Relaxed point defects in Y5AgCdBi (Fmmm)

Each is one defect in a periodic cell, named by the atoms that it adds and removes. Nearby atoms may have rearranged, and its site needn't be the most stable one. Unless it was free, the lattice is the bulk crystal's, which may come from another functional.

One Bi vacancy (Ag8Bi7Cd8Y40), relaxed in r2SCAN:
63
Lattice="-11.801 0 0 0 0 13.0655 17.7015 11.6678 -6.5327" pbc="T T T"
Y 11.846 9.751 -4.651
Y 15.89 11.622 -4.627
Y 7.612 11.551 -4.543
Bi 2.95 8.659 -3.266
Bi 8.851 8.657 -3.266
Y 10.089 11.551 -1.99
Y 7.615 5.786 -1.912
Y 0.045 7.638 -1.867
Y 5.855 9.751 -1.882
Y 13.612 11.622 -1.906
Y 0.091 3.911 -1.809
Y 4.103 5.746 -1.837
Y -2.95 2.917 -0.005
Cd -1.646 5.834 -0.033
Ag 5.898 7.387 0.01
Y 2.948 8.745 0.033
Y 8.848 8.757 -0.033
Ag 11.799 10.115 -0.01
Cd -7.554 0.022 0.152
Ag 0.026 1.558 0.157
Ag 5.875 4.275 0.157
Cd 1.654 5.811 0.152
Y 2.95 2.917 0.462
Y -5.792 1.804 1.945
Y -0.108 4.03 1.945
Y 7.711 5.88 1.906
Y 11.756 7.75 1.882
Y 5.946 9.864 1.867
Y 4.189 5.951 1.99
Bi -2.95 2.917 3.266
Bi 2.95 8.845 3.266
Bi 8.851 8.843 3.266
Y 1.712 5.951 4.543
Y -0.108 1.804 4.588
Y 6.009 4.03 4.588
Y -1.811 5.88 4.627
Y 5.946 7.75 4.651
Y 11.756 9.864 4.666
Y 2.95 2.917 6.07
Cd -10.147 0.022 6.38
Ag -5.926 1.558 6.376
Ag 0.026 4.275 6.376
Cd 4.247 5.811 6.38
Y -2.95 2.917 6.537
Ag 0.002 7.387 6.522
Y 2.953 8.745 6.499
Ag 5.903 10.115 6.543
Cd -1.646 0 6.565
Cd 7.547 5.834 6.565
Y 8.853 8.757 6.566
Y 0.091 1.923 8.342
Y 5.81 3.911 8.342
Y -4.186 0.048 8.445
Y -7.698 0.088 8.369
Y 1.798 5.746 8.369
Y -1.714 5.786 8.445
Y 5.855 7.638 8.4
Bi -2.95 2.917 9.799
Bi 2.95 2.917 9.799
Y -1.714 0.048 11.154
Y -10.003 0.088 11.229
Y -5.991 1.923 11.257
Cd -4.254 0 13.033
